Relaxed point defects in LiCu4BeMg9Al5Te20 (I-4)

Each is one defect in a periodic cell, named by the atoms that it adds and removes. Nearby atoms may have rearranged, and its site needn't be the most stable one. Unless it was free, the lattice is the bulk crystal's, which may come from another functional.

Mg in place of one Te atom (Al10Be2Cu8Li2Mg19Te39, charge +1, atomic moments summing to 0.4 μB), relaxed in r2SCAN+rVV10:
80
Lattice="0 0 12.3159 13.8909 0 0 0 13.8909 0" pbc="T T T"
Cu 2.749 5.532 0.071
Mg 9.71 12.576 0.055
Mg 11.947 4.221 0.472
Te 4.866 6.417 1.319
Te 8.965 7.585 1.283
Te 6.334 1.987 1.478
Te 0.719 4.711 1.518
Te 13.012 9.03 1.494
Te 3.529 10.434 1.507
Te 7.442 11.858 1.465
Te 2.009 0.744 1.607
Te 11.877 13.174 1.683
Mg 9.347 2.687 2.311
Al 10.189 5.52 2.514
Mg 5.556 4.26 2.952
Al 4.201 8.376 2.979
Mg 8.331 9.695 2.979
Al 1.407 2.77 3.143
Mg 0.074 6.912 3.08
Al 12.547 11.042 3.054
Al 6.836 13.818 3.062
Mg 2.739 12.504 3.204
Te 8.01 4.821 4.163
Mg 11.634 13.831 4.367
Te 8.905 0.682 4.555
Te 3.465 3.447 4.632
Te 11.789 6.13 4.585
Te 2.185 7.863 4.595
Te 6.214 8.904 4.568
Te 10.473 10.544 4.616
Te 4.893 13.373 4.742
Te 13.347 2.098 4.844
Te 0.515 11.887 4.829
Li 7.076 6.752 5.984
Mg 8.247 2.892 6.148
Cu 12.459 4.165 6.136
Cu 1.396 9.806 6.139
Mg 5.635 11.098 6.146
Cu 9.866 12.581 6.103
Be 0.094 0.127 6.222
Cu 4.07 1.485 6.2
Mg 2.76 5.646 6.189
Mg 11.149 8.298 6.165
Te 11.881 13.447 7.526
Te 2.053 0.647 7.593
Te 3.391 10.455 7.646
Te 7.88 11.786 7.64
Te 6.062 2.218 7.707
Te 10.46 3.55 7.651
Te 0.52 4.942 7.655
Te 5.009 6.2 7.708
Te 8.944 7.731 7.717
Te 13.366 8.945 7.66
Mg 12.524 11.147 9.095
Al 2.748 12.496 9.146
Mg 6.932 0.023 9.173
Al 11.102 1.545 9.192
Mg 1.262 2.813 9.272
Al 5.521 4.223 9.339
Al 13.855 6.918 9.291
Mg 4.184 8.331 9.3
Al 8.362 9.743 9.282
Mg 9.7 5.639 9.368
Te 9.082 0.851 10.734
Te 0.729 11.95 10.715
Te 4.805 12.995 10.71
Te 3.464 3.58 10.829
Te 2.014 7.477 10.832
Te 10.411 10.434 10.758
Te 12.94 2.223 10.898
Te 11.851 6.392 10.922
Te 6.381 9.007 10.914
Te 7.511 4.917 10.999
Mg 4.115 1.301 12.235
Cu 8.203 2.748 12.194
Cu 10.987 8.426 12.248
Li 13.841 0.105 12.31
Be 6.934 6.986 12.302
Mg 1.328 9.732 12.273
Cu 5.5 11.028 12.264

Mg in place of one Te atom (Al10Be2Cu8Li2Mg19Te39, charge +3, atomic moments summing to 0.3 μB), loosely relaxed in r2SCAN+rVV10:
80
Lattice="0 0 12.3159 13.8909 0 0 0 13.8909 0" pbc="T T T"
Li 0.037 0.009 0.048
Cu 2.699 5.523 0.03
Mg 9.773 12.552 0.083
Te 4.837 6.448 1.265
Te 8.964 7.536 1.273
Te 7.453 11.872 1.409
Te 6.303 2.011 1.539
Te 13.018 9.048 1.512
Te 3.518 10.436 1.488
Te 2.071 0.74 1.622
Te 11.908 13.212 1.692
Te 0.905 4.791 1.752
Mg 8.809 2.855 2.651
Mg 5.32 4.298 2.936
Mg 8.307 9.721 2.945
Al 9.657 5.671 2.958
Al 4.17 8.389 2.958
Al 12.545 11.071 3.047
Mg 13.882 6.994 3.142
Al 6.843 13.754 3.075
Al 1.431 2.677 3.22
Mg 2.755 12.477 3.21
Mg 11.625 13.821 4.375
Te 7.62 4.879 4.47
Te 6.199 8.929 4.523
Te 8.894 0.716 4.554
Te 11.676 6.035 4.555
Te 2.172 7.878 4.589
Te 10.444 10.561 4.576
Te 3.439 3.394 4.732
Te 4.917 13.334 4.74
Te 0.516 11.885 4.802
Te 13.338 2.067 4.866
Cu 12.45 4.129 6.144
Mg 11.097 8.306 6.119
Cu 1.455 9.85 6.109
Cu 9.886 12.537 6.14
Be 0.096 0.081 6.207
Cu 4.139 1.419 6.209
Mg 2.729 5.67 6.167
Li 6.952 6.971 6.176
Mg 5.66 11.083 6.176
Mg 8.182 2.809 6.299
Te 2.11 0.509 7.503
Te 13.355 9.008 7.526
Te 11.883 13.426 7.522
Te 0.488 4.976 7.621
Te 10.458 3.534 7.653
Te 4.94 6.186 7.739
Te 3.425 10.4 7.66
Te 7.9 11.803 7.68
Te 6.028 2.143 7.825
Te 8.965 7.736 7.752
Mg 1.411 2.728 9.003
Mg 12.521 11.128 9.092
Al 2.776 12.434 9.147
Al 11.151 1.544 9.16
Al 13.839 7.038 9.163
Mg 7.013 0.001 9.297
Al 5.486 4.222 9.341
Mg 4.186 8.311 9.344
Al 8.385 9.752 9.307
Mg 9.686 5.6 9.354
Te 13.202 2.004 10.699
Te 0.742 11.904 10.693
Te 4.817 12.973 10.722
Te 9.203 0.904 10.836
Te 3.409 3.574 10.798
Te 11.865 6.474 10.823
Te 1.958 7.47 10.802
Te 10.436 10.399 10.793
Te 6.394 9.01 10.92
Te 7.478 4.954 10.969
Mg 13.448 4.487 11.766
Cu 7.954 2.725 12.066
Mg 4.088 1.294 12.164
Be 6.898 6.992 12.291
Cu 11.024 8.42 12.313
Mg 1.328 9.722 12.271
Cu 5.487 11.008 12.265

Mg in place of one Te atom (Al10Be2Cu8Li2Mg19Te39, charge -1, atomic moments summing to 0.4 μB), loosely relaxed in r2SCAN+rVV10:
80
Lattice="0 0 12.3159 13.8909 0 0 0 13.8909 0" pbc="T T T"
Li 0.042 0.082 0.011
Mg 4.256 1.442 0.015
Mg 12.615 4.202 0.016
Cu 11.06 8.388 0.04
Mg 1.381 9.728 0.027
Mg 9.709 12.571 0.02
Cu 3.371 4.264 0.87
Mg 4.687 6.43 0.934
Te 8.983 7.506 1.308
Te 6.552 1.87 1.458
Te 10.385 3.475 1.495
Te 7.503 11.785 1.479
Te 2.052 0.887 1.628
Te 0.902 4.801 1.635
Te 13.02 9.127 1.58
Te 3.507 10.562 1.556
Te 11.901 13.156 1.601
Mg 5.221 4.02 2.663
Al 4.127 8.288 2.837
Al 9.605 5.513 2.942
Mg 8.299 9.625 3.023
Mg 13.888 6.982 3.146
Al 6.998 13.792 3.082
Mg 11.146 1.394 3.204
Al 12.481 11.147 3.179
Mg 2.753 12.614 3.212
Al 1.413 2.816 3.274
Te 7.465 4.914 4.313
Te 6.114 8.957 4.538
Te 11.637 6.065 4.557
Te 2.118 7.931 4.631
Te 8.974 0.527 4.699
Te 10.431 10.471 4.664
Te 4.967 13.384 4.711
Te 3.446 3.409 4.789
Te 0.553 11.884 4.815
Te 13.314 2.045 4.856
Mg 8.181 2.841 6.017
Cu 12.431 4.132 6.122
Mg 2.749 5.718 6.147
Li 6.956 6.924 6.069
Mg 5.623 11.111 6.14
Cu 4.103 1.404 6.249
Mg 11.162 8.266 6.196
Cu 1.392 9.856 6.194
Cu 9.816 12.472 6.186
Be 13.881 13.889 6.167
Te 2.03 0.517 7.506
Te 11.859 13.332 7.514
Te 10.42 3.473 7.595
Te 0.5 5.009 7.61
Te 6.088 2.186 7.727
Te 8.948 7.706 7.749
Te 13.376 8.974 7.711
Te 3.413 10.447 7.693
Te 7.832 11.758 7.706
Te 4.948 6.233 7.756
Mg 1.348 2.762 9.006
Al 11.113 1.433 9.098
Mg 6.933 0.009 9.238
Mg 12.504 11.163 9.169
Al 2.754 12.483 9.186
Al 5.534 4.215 9.304
Mg 9.744 5.563 9.323
Al 0.089 6.971 9.322
Al 8.348 9.733 9.302
Mg 4.158 8.347 9.371
Te 9.126 0.874 10.723
Te 13.123 2.055 10.657
Te 3.425 3.528 10.686
Te 10.399 10.358 10.812
Te 0.751 11.903 10.756
Te 4.777 13.053 10.773
Te 7.542 4.875 10.925
Te 11.91 6.438 10.862
Te 6.39 9.01 10.946
Te 2.103 7.419 10.989
Be 7.102 6.979 12.123
Cu 8.423 2.842 12.268
Cu 5.491 11.057 12.302

Mg in place of one Te atom (Al10Be2Cu8Li2Mg19Te39, charge -3, atomic moments summing to 0.4 μB), loosely relaxed in r2SCAN+rVV10:
80
Lattice="0 0 12.3159 13.8909 0 0 0 13.8909 0" pbc="T T T"
Cu 2.862 5.578 0.039
Mg 1.274 9.67 0.017
Mg 9.704 12.606 0.015
Mg 12.507 4.027 0.152
Cu 10.22 3.074 0.572
Te 8.919 7.58 1.247
Te 4.9 6.462 1.362
Te 6.235 1.994 1.531
Te 3.512 10.445 1.499
Te 7.436 11.922 1.49
Te 1.934 0.762 1.629
Te 0.94 4.777 1.593
Te 12.964 9.045 1.588
Te 11.859 13.047 1.65
Al 10.247 5.123 1.694
Mg 11.442 1.848 2.45
Mg 8.646 3.063 2.637
Mg 8.328 9.68 2.92
Al 4.164 8.387 3
Al 6.87 0.008 3.141
Mg 5.412 4.249 3.051
Mg 13.745 6.833 3.138
Al 1.345 2.772 3.232
Al 12.43 11.057 3.191
Mg 2.724 12.517 3.199
Te 11.497 5.92 4.382
Te 2.096 7.864 4.54
Te 8.985 0.654 4.567
Te 7.591 4.828 4.566
Te 6.189 8.955 4.576
Te 3.39 3.382 4.737
Te 10.372 10.429 4.696
Te 13.206 2.047 4.772
Te 0.516 11.862 4.789
Te 4.891 13.333 4.754
Be 13.821 0.02 6.092
Cu 12.305 4.147 6.095
Mg 2.707 5.681 6.128
Mg 10.991 8.038 6.111
Cu 1.379 9.813 6.113
Cu 9.743 12.521 6.109
Li 7.102 6.924 6.202
Mg 5.657 11.121 6.212
Cu 4.115 1.417 6.257
Mg 8.216 2.785 6.266
Te 1.996 0.529 7.451
Te 0.448 5.002 7.528
Te 13.282 8.955 7.516
Te 11.811 13.344 7.466
Te 3.376 10.431 7.64
Te 4.91 6.223 7.673
Te 10.425 3.537 7.841
Te 7.841 11.819 7.773
Te 6.036 2.14 7.855
Te 9.038 7.52 7.979
Mg 1.398 2.823 8.946
Mg 12.477 11.125 9.046
Al 2.725 12.485 9.126
Al 11.189 1.423 9.163
Al 13.881 7.007 9.186
Al 8.412 9.656 9.241
Al 5.491 4.283 9.332
Mg 4.216 8.343 9.306
Mg 7.086 0.093 9.439
Te 13.29 2.013 10.59
Mg 9.988 4.534 10.598
Te 3.378 3.603 10.745
Te 0.728 11.844 10.69
Te 4.746 13.064 10.741
Te 2.043 7.509 10.794
Te 10.414 10.42 10.771
Te 12.055 6.436 10.902
Te 6.365 9.086 10.889
Te 9.249 1.105 10.985
Te 7.266 4.919 11.09
Be 6.933 7.063 12.234
Mg 4.029 1.388 12.26
Cu 10.997 8.379 12.258
Cu 5.501 11.093 12.277
Li 13.8 13.878 12.291

Mg in place of one Cu atom (Al10Be2Cu7Li2Mg19Te40, charge +1), relaxed in r2SCAN+rVV10:
80
Lattice="0 0 12.3159 13.8909 0 0 0 13.8909 0" pbc="T T T"
Li -0.001 0.009 0.001
Mg 4.164 1.397 0.036
Mg 12.585 4.187 0
Cu 2.849 5.527 0.041
Be 6.961 6.889 0.024
Cu 11.031 8.361 0.035
Te 4.907 6.385 1.347
Te 8.98 7.481 1.339
Te 6.44 2.007 1.464
Te 10.363 3.467 1.495
Te 2.009 0.754 1.608
Te 0.897 4.778 1.578
Te 12.97 9.104 1.595
Te 3.4 10.387 1.592
Te 7.596 11.913 1.561
Te 11.896 13.144 1.62
Mg 5.556 4.181 2.966
Al 9.701 5.511 2.976
Al 4.188 8.307 3.021
Mg 8.384 9.638 3.004
Al 6.951 0.057 3.133
Mg 13.889 6.933 3.078
Mg 11.135 1.397 3.201
Al 1.408 2.755 3.183
Al 12.469 11.14 3.187
Mg 2.725 12.56 3.26
Te 7.695 4.938 4.542
Te 6.191 8.967 4.547
Te 3.469 3.403 4.65
Te 11.725 6.039 4.571
Te 2.153 7.821 4.604
Te 8.966 0.539 4.721
Te 10.432 10.481 4.684
Te 4.944 13.374 4.709
Te 13.33 2.037 4.81
Te 0.537 11.854 4.83
Cu 12.462 4.087 6.121
Li 6.955 6.95 6.149
Cu 1.422 9.8 6.127
Be 13.871 0.006 6.151
Cu 4.079 1.43 6.193
Mg 8.265 2.788 6.165
Mg 2.749 5.606 6.166
Mg 11.162 8.242 6.15
Mg 5.636 11.131 6.16
Cu 9.802 12.472 6.199
Te 2.013 0.563 7.482
Te 11.85 13.345 7.506
Te 0.509 4.933 7.624
Te 13.381 8.95 7.629
Te 6.046 2.188 7.717
Te 10.484 3.479 7.663
Te 4.94 6.178 7.74
Te 8.983 7.677 7.746
Te 3.412 10.422 7.655
Te 7.841 11.718 7.732
Al 11.152 1.429 9.133
Mg 1.38 2.76 9.113
Mg 12.493 11.133 9.095
Al 2.684 12.471 9.087
Mg 6.999 0.041 9.178
Al 13.886 6.936 9.236
Al 5.53 4.198 9.338
Mg 4.141 8.293 9.304
Al 8.416 9.686 9.289
Mg 9.715 5.549 9.368
Te 4.732 13.146 10.64
Te 9.12 0.897 10.733
Te 13.144 2.013 10.711
Te 0.735 11.884 10.707
Te 3.461 3.565 10.802
Te 10.422 10.344 10.813
Te 11.886 6.426 10.857
Te 2.004 7.463 10.852
Te 6.42 8.876 10.887
Te 7.507 4.89 10.973
Cu 8.386 2.849 12.283
Mg 1.231 9.682 12.281
Mg 5.511 11.079 12.293
Mg 9.775 12.596 12.278

Be in place of one Te atom (Al10Be3Cu8Li2Mg18Te39, charge +4), relaxed in r2SCAN+rVV10:
80
Lattice="0 0 12.3159 13.8909 0 0 0 13.8909 0" pbc="T T T"
Cu 2.847 5.56 0.016
Te 4.944 6.325 1.263
Te 8.959 7.527 1.317
Te 6.358 2.035 1.442
Te 10.286 3.49 1.443
Te 12.956 9.191 1.419
Te 3.49 10.443 1.442
Te 7.459 11.925 1.387
Te 11.898 13.186 1.529
Te 0.849 4.8 1.576
Al 4.18 8.303 2.765
Mg 5.524 4.194 2.935
Al 9.618 5.53 2.914
Mg 13.794 7.08 2.906
Mg 8.296 9.742 2.896
Al 6.87 13.889 2.979
Mg 10.816 1.314 3.051
Al 12.413 11.143 3.064
Al 0.631 3.713 3.926
Mg 3.132 10.987 4.149
Te 2.168 7.773 4.435
Te 6.027 9.157 4.442
Te 7.625 4.981 4.531
Te 11.715 6.064 4.464
Te 3.227 3.245 4.561
Te 10.409 10.458 4.571
Te 4.741 13.372 4.634
Te 8.77 0.476 4.705
Te 13.114 1.722 4.659
Te 0.516 11.888 4.681
Be 2.86 0.86 5.112
Cu 12.69 4.027 5.785
Cu 1.407 9.785 5.947
Li 6.954 7.136 6.008
Mg 8.345 2.837 6.1
Mg 11.136 8.265 6.111
Cu 9.846 12.446 6.082
Mg 2.85 5.687 6.193
Be 13.8 13.757 6.164
Mg 5.708 11.213 6.298
Cu 4.199 1.714 6.565
Te 1.982 0.547 7.447
Te 10.668 3.492 7.486
Te 0.547 4.966 7.478
Te 13.401 8.972 7.527
Te 3.389 10.364 7.531
Te 11.823 13.29 7.502
Te 5.034 6.229 7.678
Te 8.962 7.682 7.685
Te 7.953 11.696 7.701
Te 6.239 2.238 7.858
Al 11.186 1.452 9.068
Mg 1.344 2.856 9.052
Mg 12.476 11.082 9.096
Al 2.77 12.374 9.06
Mg 9.728 5.519 9.221
Al 13.84 6.965 9.158
Mg 7.062 13.808 9.208
Al 5.55 4.304 9.347
Mg 4.186 8.279 9.324
Al 8.372 9.634 9.303
Te 0.771 11.913 10.629
Te 4.82 12.863 10.622
Te 9.158 0.947 10.683
Te 13.187 2.043 10.676
Te 3.422 3.59 10.748
Te 11.851 6.418 10.766
Te 1.973 7.43 10.779
Te 10.393 10.339 10.779
Te 7.546 4.933 10.924
Te 6.373 8.953 10.923
Mg 4.602 1.389 11.805
Cu 8.317 2.858 12.231
Mg 1.306 9.707 12.219
Mg 9.733 12.6 12.224
Li 0.037 0.013 12.268
Mg 12.511 4.208 12.278
Be 6.99 6.944 12.253
Cu 10.985 8.338 12.272
Cu 5.546 10.968 12.292

Be in place of one Te atom (Al10Be3Cu8Li2Mg18Te39, charge -2), loosely relaxed in r2SCAN+rVV10:
80
Lattice="0 0 12.3159 13.8909 0 0 0 13.8909 0" pbc="T T T"
Cu 11.076 8.358 0.045
Mg 9.702 12.545 0.011
Mg 12.555 4.151 0.052
Be 6.858 6.877 0.13
Mg 1.422 9.684 0.058
Cu 3.28 5.363 0.561
Be 4.963 6.691 1.089
Te 9.01 7.511 1.322
Te 6.385 2.001 1.44
Te 10.314 3.465 1.524
Te 7.478 11.864 1.494
Te 1.984 0.772 1.625
Te 0.859 4.756 1.614
Te 13.04 9.108 1.587
Te 3.548 10.506 1.561
Te 11.876 13.134 1.626
Mg 5.087 4.443 2.292
Al 4.256 8.159 2.736
Al 9.595 5.548 2.975
Mg 8.279 9.634 3.004
Al 6.928 0.016 3.057
Mg 0.001 6.931 3.146
Mg 11.132 1.398 3.214
Al 1.406 2.766 3.225
Al 12.486 11.12 3.192
Mg 2.744 12.532 3.223
Te 7.405 4.937 4.25
Te 3.513 3.441 4.589
Te 11.652 6.045 4.597
Te 2.168 7.874 4.562
Te 6.136 8.957 4.561
Te 8.931 0.561 4.69
Te 10.432 10.454 4.668
Te 4.943 13.384 4.71
Te 13.328 2.032 4.855
Te 0.548 11.837 4.852
Mg 8.139 2.898 5.992
Mg 2.772 5.664 6.093
Li 6.959 6.904 6.082
Mg 5.635 11.107 6.146
Cu 4.089 1.474 6.166
Cu 12.468 4.115 6.164
Mg 11.184 8.254 6.223
Cu 1.421 9.761 6.166
Cu 9.804 12.481 6.153
Be 13.885 13.876 6.175
Te 2.047 0.527 7.492
Te 11.851 13.314 7.514
Te 10.414 3.462 7.591
Te 0.568 4.936 7.646
Te 6.058 2.205 7.717
Te 13.433 8.893 7.744
Te 3.426 10.379 7.696
Te 7.849 11.75 7.709
Te 4.928 6.198 7.776
Te 8.964 7.7 7.759
Al 11.101 1.423 9.102
Mg 1.442 2.734 9.11
Mg 12.516 11.113 9.148
Al 2.769 12.447 9.138
Mg 6.951 0.028 9.198
Mg 9.734 5.552 9.341
Al 8.313 9.708 9.337
Al 5.539 4.206 9.37
Al 0.161 6.885 9.385
Mg 4.227 8.305 9.448
Te 9.115 0.872 10.742
Te 13.118 2.029 10.662
Te 0.777 11.842 10.729
Te 4.807 12.986 10.711
Te 3.472 3.523 10.837
Te 10.413 10.336 10.807
Te 7.548 4.919 10.941
Te 11.934 6.398 10.875
Te 6.426 8.953 11.03
Te 2.19 7.309 11.108
Li 13.881 0.006 12.297
Mg 4.173 1.277 12.296
Cu 8.336 2.848 12.269
Cu 5.515 11.031 12.292

Be in place of one Te atom (Al10Be3Cu8Li2Mg18Te39, charge -4), relaxed in r2SCAN+rVV10:
80
Lattice="0 0 12.3159 13.8909 0 0 0 13.8909 0" pbc="T T T"
Mg 1.422 9.645 0.008
Cu 5.402 10.915 0.155
Cu 3.194 5.537 0.488
Be 6.93 6.46 0.482
Be 4.875 6.793 1.007
Te 9.057 7.448 1.391
Te 6.378 2.072 1.456
Te 10.365 3.476 1.486
Te 13.022 9.085 1.542
Te 7.457 11.867 1.47
Te 2.016 0.794 1.6
Te 0.866 4.783 1.576
Te 11.899 13.112 1.595
Te 3.399 10.478 1.708
Mg 5.412 4.833 2.206
Al 4.274 8.074 2.778
Al 6.943 0.052 3.014
Al 9.688 5.509 3.041
Mg 8.25 9.628 2.99
Mg 11.211 1.419 3.147
Mg 0.035 6.952 3.126
Al 1.475 2.813 3.192
Al 12.509 11.097 3.162
Mg 2.736 12.592 3.262
Te 7.548 4.888 4.374
Te 3.607 3.521 4.493
Te 8.987 0.631 4.583
Te 11.734 6.041 4.621
Te 2.178 7.839 4.604
Te 6.136 9 4.598
Te 10.429 10.477 4.607
Te 4.972 13.422 4.691
Te 13.389 2.031 4.819
Te 0.552 11.847 4.855
Cu 9.889 12.581 6.026
Cu 4.114 1.549 6.107
Mg 8.202 2.836 6.08
Mg 2.792 5.622 6.119
Li 7.004 6.925 6.093
Cu 12.497 4.081 6.159
Mg 11.049 8.249 6.205
Cu 1.453 9.77 6.171
Mg 5.725 11.181 6.188
Be 0.031 13.886 6.186
Te 2.101 0.544 7.482
Te 11.892 13.328 7.507
Te 10.455 3.459 7.631
Te 0.563 4.931 7.64
Te 13.333 8.967 7.623
Te 7.965 11.909 7.575
Te 3.471 10.366 7.699
Te 6.054 2.195 7.751
Te 4.953 6.192 7.793
Te 8.896 7.772 7.772
Al 11.125 1.407 9.116
Mg 1.463 2.748 9.116
Al 2.787 12.426 9.136
Mg 12.38 11.072 9.188
Mg 6.962 13.863 9.174
Mg 9.646 5.634 9.263
Al 0.029 6.976 9.266
Al 5.533 4.204 9.398
Al 7.664 9.777 9.44
Mg 4.271 8.286 9.513
Te 9.143 0.81 10.743
Te 13.149 2.012 10.675
Te 10.231 10.286 10.736
Te 0.753 11.812 10.675
Te 11.851 6.404 10.802
Te 4.835 12.871 10.751
Te 3.473 3.521 10.864
Te 2.009 7.319 10.932
Te 7.579 4.822 10.964
Te 5.854 8.425 11.748
Mg 4.23 1.249 12.267
Cu 8.371 2.75 12.276
Mg 12.574 4.201 12.298
Cu 11.031 8.392 12.293
Mg 9.731 12.45 12.296
Li 0.03 13.856 12.285

Be in place of one Te atom (Al10Be3Cu8Li2Mg18Te39, charge +1, atomic moments summing to 0.3 μB), loosely relaxed in r2SCAN+rVV10:
80
Lattice="0 0 12.3159 13.8909 0 0 0 13.8909 0" pbc="T T T"
Li 0.249 0.041 0.038
Cu 2.795 5.436 0.039
Cu 11.029 8.351 0.019
Mg 3.597 1.013 0.078
Te 4.827 6.499 1.299
Te 8.952 7.491 1.314
Te 7.468 11.938 1.383
Te 10.33 3.425 1.52
Te 3.451 10.605 1.485
Te 0.962 4.438 1.595
Te 13.019 9.028 1.551
Te 12.023 13.125 1.557
Te 5.703 1.919 1.784
Mg 2.442 13.06 2.769
Al 9.69 5.535 2.947
Al 4.135 8.515 2.92
Mg 8.339 9.739 2.892
Mg 5.492 4.447 3.042
Mg 0.055 6.758 2.963
Al 12.52 11.081 3.141
Al 6.897 13.824 3.088
Mg 11.164 1.313 3.184
Al 1.629 2.334 3.181
Be 3.938 1.521 3.511
Te 11.742 6.03 4.516
Te 2.127 7.845 4.49
Te 6.17 9.031 4.482
Te 8.905 0.516 4.648
Te 7.713 4.951 4.557
Te 10.431 10.472 4.599
Te 4.773 13.255 4.578
Te 0.629 11.901 4.683
Te 13.383 1.984 4.771
Te 3.437 3.626 4.793
Cu 4.093 1.433 5.972
Cu 12.462 4.058 6.042
Cu 1.388 9.809 6.028
Mg 8.257 2.755 6.15
Li 6.893 6.994 6.139
Mg 11.122 8.236 6.109
Cu 9.778 12.446 6.124
Be 13.881 13.852 6.109
Mg 2.681 5.878 6.343
Mg 5.567 11.049 6.25
Te 2.049 0.537 7.429
Te 11.843 13.293 7.44
Te 10.502 3.445 7.625
Te 0.458 4.932 7.615
Te 13.353 8.951 7.582
Te 6.019 2.117 7.668
Te 8.954 7.681 7.748
Te 3.336 10.338 7.661
Te 7.823 11.723 7.701
Te 4.938 6.176 7.846
Al 11.17 1.372 9.08
Mg 1.382 2.739 9.062
Mg 12.481 11.119 9.089
Al 2.739 12.451 9.083
Al 13.832 6.943 9.232
Mg 6.917 13.884 9.213
Al 5.454 4.08 9.344
Mg 9.672 5.518 9.344
Al 8.358 9.688 9.317
Mg 4.15 8.313 9.434
Te 9.124 0.85 10.682
Te 13.16 1.949 10.682
Te 0.737 11.893 10.668
Te 4.745 13.002 10.696
Te 10.412 10.342 10.802
Te 3.417 3.413 10.855
Te 11.849 6.372 10.864
Te 1.949 7.403 10.872
Te 7.415 4.905 10.952
Te 6.383 9.007 10.966
Cu 8.746 3.026 11.926
Mg 12.59 4.11 12.306
Be 6.906 6.971 12.306
Mg 1.31 9.707 12.277
Cu 5.466 11.051 12.26
Mg 9.794 12.586 12.308

Be in place of one Te atom (Al10Be3Cu8Li2Mg18Te39, charge +3, atomic moments summing to 0.5 μB), loosely relaxed in r2SCAN+rVV10:
80
Lattice="0 0 12.3159 13.8909 0 0 0 13.8909 0" pbc="T T T"
Cu 2.822 5.578 0.018
Te 4.942 6.301 1.265
Te 8.951 7.523 1.312
Te 6.368 2.022 1.432
Te 10.295 3.479 1.445
Te 12.956 9.163 1.441
Te 3.494 10.405 1.425
Te 7.453 11.897 1.396
Te 0.883 4.68 1.514
Te 11.89 13.178 1.559
Mg 13.844 6.97 2.819
Al 4.177 8.276 2.774
Al 9.637 5.529 2.91
Mg 8.29 9.717 2.913
Mg 5.554 4.173 2.952
Al 6.864 13.876 2.975
Mg 10.929 1.358 3.122
Al 12.414 11.126 3.079
Al 0.659 4.067 4.113
Mg 3.083 10.967 4.117
Te 11.732 6.055 4.443
Te 2.148 7.773 4.422
Te 7.653 4.983 4.534
Te 6.028 9.124 4.452
Te 13.253 1.803 4.621
Te 3.372 3.248 4.579
Te 10.398 10.457 4.583
Te 4.703 13.334 4.57
Te 8.783 0.49 4.678
Te 0.492 11.884 4.697
Be 2.896 0.939 5.087
Cu 12.603 4.021 5.849
Cu 1.39 9.777 5.948
Li 6.931 7.105 6.032
Mg 8.316 2.821 6.104
Mg 2.755 5.615 6.139
Mg 11.148 8.247 6.091
Cu 9.832 12.464 6.077
Be 13.79 13.827 6.122
Mg 5.685 11.225 6.258
Cu 4.252 1.736 6.559
Te 2.008 0.565 7.425
Te 10.6 3.471 7.523
Te 0.494 4.962 7.54
Te 13.391 8.965 7.542
Te 3.383 10.37 7.522
Te 11.826 13.305 7.478
Te 4.964 6.204 7.64
Te 8.964 7.676 7.676
Te 7.931 11.689 7.683
Te 6.263 2.212 7.905
Al 2.767 12.394 9.04
Al 11.166 1.435 9.071
Mg 1.334 2.845 9.061
Mg 12.479 11.104 9.076
Mg 9.723 5.52 9.234
Al 13.849 6.966 9.191
Mg 7.076 13.778 9.238
Al 5.538 4.311 9.328
Mg 4.188 8.279 9.292
Al 8.376 9.633 9.29
Te 0.77 11.933 10.622
Te 4.809 12.861 10.627
Te 9.162 0.922 10.714
Te 13.162 2.028 10.673
Te 3.421 3.61 10.738
Te 11.843 6.429 10.783
Te 1.991 7.469 10.779
Te 10.395 10.351 10.767
Te 7.533 4.934 10.921
Te 6.375 8.945 10.904
Mg 4.629 1.417 11.768
Cu 8.321 2.861 12.233
Mg 1.284 9.72 12.217
Li 0.022 0.02 12.286
Mg 12.525 4.209 12.278
Be 6.977 6.939 12.257
Cu 10.979 8.355 12.277
Cu 5.546 10.957 12.281
Mg 9.735 12.585 12.259

Be in place of one Te atom (Al10Be3Cu8Li2Mg18Te39, charge -1, atomic moments summing to 0.5 μB), loosely relaxed in r2SCAN+rVV10:
80
Lattice="0 0 12.3159 13.8909 0 0 0 13.8909 0" pbc="T T T"
Be 6.917 6.925 0.002
Cu 11.039 8.357 0.046
Mg 9.695 12.563 0.008
Mg 12.62 4.167 0.056
Mg 1.394 9.669 0.053
Cu 3.387 5.285 0.444
Be 4.878 6.713 1.191
Te 8.956 7.51 1.336
Te 6.398 1.971 1.428
Te 10.357 3.47 1.51
Te 7.475 11.866 1.49
Te 1.978 0.776 1.62
Te 0.96 4.78 1.597
Te 13.009 9.1 1.588
Te 3.519 10.54 1.56
Te 11.868 13.127 1.625
Mg 5.097 4.338 2.347
Al 4.319 8.305 2.795
Al 9.602 5.524 2.969
Mg 8.316 9.679 3.018
Al 6.933 0.005 3.074
Mg 0.024 6.938 3.126
Mg 11.126 1.387 3.217
Al 1.406 2.767 3.222
Al 12.48 11.122 3.196
Mg 2.729 12.562 3.247
Te 7.409 4.922 4.243
Te 2.214 7.879 4.53
Te 3.51 3.437 4.6
Te 11.663 6.045 4.573
Te 6.181 8.994 4.593
Te 8.931 0.546 4.707
Te 10.444 10.452 4.696
Te 4.942 13.389 4.717
Te 13.323 2.041 4.849
Te 0.54 11.84 4.853
Mg 8.151 2.886 5.999
Mg 2.775 5.672 6.088
Li 6.958 6.888 6.073
Cu 1.421 9.751 6.133
Cu 4.091 1.47 6.179
Cu 12.459 4.12 6.161
Mg 11.184 8.232 6.229
Mg 5.63 11.138 6.178
Cu 9.799 12.47 6.185
Be 13.879 13.883 6.173
Te 2.041 0.534 7.492
Te 11.85 13.327 7.522
Te 10.41 3.479 7.604
Te 0.565 4.945 7.632
Te 6.066 2.2 7.715
Te 13.437 8.893 7.731
Te 3.408 10.386 7.678
Te 4.932 6.196 7.766
Te 8.955 7.672 7.769
Te 7.846 11.723 7.75
Al 11.102 1.434 9.106
Mg 1.406 2.736 9.097
Mg 12.501 11.11 9.136
Al 2.742 12.444 9.132
Mg 6.949 0.026 9.21
Al 5.524 4.197 9.345
Al 8.333 9.675 9.344
Mg 9.731 5.547 9.376
Al 0.143 6.886 9.371
Mg 4.183 8.307 9.399
Te 9.11 0.888 10.739
Te 13.117 2.028 10.672
Te 0.76 11.83 10.728
Te 4.794 12.97 10.693
Te 3.479 3.474 10.811
Te 10.4 10.336 10.818
Te 11.932 6.403 10.887
Te 7.507 4.91 10.97
Te 6.371 8.977 11.011
Te 2.188 7.308 11.085
Mg 4.176 1.238 12.3
Cu 8.362 2.85 12.291
Cu 5.497 11.054 12.312
Li 13.873 13.885 12.297
